Crystal record: Mg2Fe2Ge2N (C2/m)

Mg2Fe2Ge2N was derived from Ca2Fe2Ge2N (C2/m; itself a constructed crystal) by replacing Ca by Mg.

How was it computed?
VASP relaxed the cell in PBEsol, with PBE PAW potentials (N, Mg, Fe, Ge_d), a 520 eV cutoff, Gaussian smearing of 0.1 eV.

Computing times, on virtual CPUs of a shared Intel Xeon server
Method | k-points | One run
PBEsol (VASP) | 11×11×7 | not given
r2SCAN (GPAW) | 11×11×7 | 25 min on 8 CPUs
MS-PBEl (VASP) | 11×11×7 | not given
PBEsol+DMFT (w2dynamics) | 10×10×10 | not given
One run is the wall time to compute the 7-atom cell from scratch, at fixed geometry with those k-points, plus any analysis of its bands, orbitals and charges, which differs between methods. DMFT's k-points and times are for primitive cells, which can have fewer atoms, and one run covers its bands and all the iterations of its loop.

A machine-learned potential finds that this structure, once disturbed, distorts and gains at least 17 meV per atom. The properties listed below are for a state with no moment on Fe. The density of states is a broadened average over interpolated bands, and can be 20% or more from the value at the Fermi level itself.

Where are the atoms?
data_Mg2Fe2Ge2N
_symmetry_space_group_name_H-M 'C2/m'
_symmetry_Int_Tables_number 12
_cell_length_a 10.375
_cell_length_b 3.753
_cell_length_c 6.437
_cell_angle_alpha 90
_cell_angle_beta 128.17
_cell_angle_gamma 90
loop_
_atom_site_label
_atom_site_fract_x
_atom_site_fract_y
_atom_site_fract_z
N1 0 0 0
Mg1 0.5607 0 0.2814
Fe1 0.1939 0 0.0919
Ge1 0.1515 0 0.6899

What does the calculation predict?
Property | PBEsol
Formation energy (eV/atom) | −0.280
Volume per atom (Å³) | 14.07
Density of states at E_F (states/eV per atom) | 0.48

It has no band gap in PBEsol, and the states at the Fermi level are mainly Fe d. The machine-learned potential MACE-MPA-0 has no result, as it relaxes the crystal to another structure. Dynamical mean-field theory (PBEsol+DMFT in w2dynamics; U = 7.2 eV and J = 0.82 eV on Fe d; a static U of 6 eV on N p) describes the paramagnet at 600 K. Such results depend on U and J, and some true Mott insulators stay metals. The paramagnet is a Fermi liquid. It has a mass enhancement of 1.4 and no large unscreened d moment.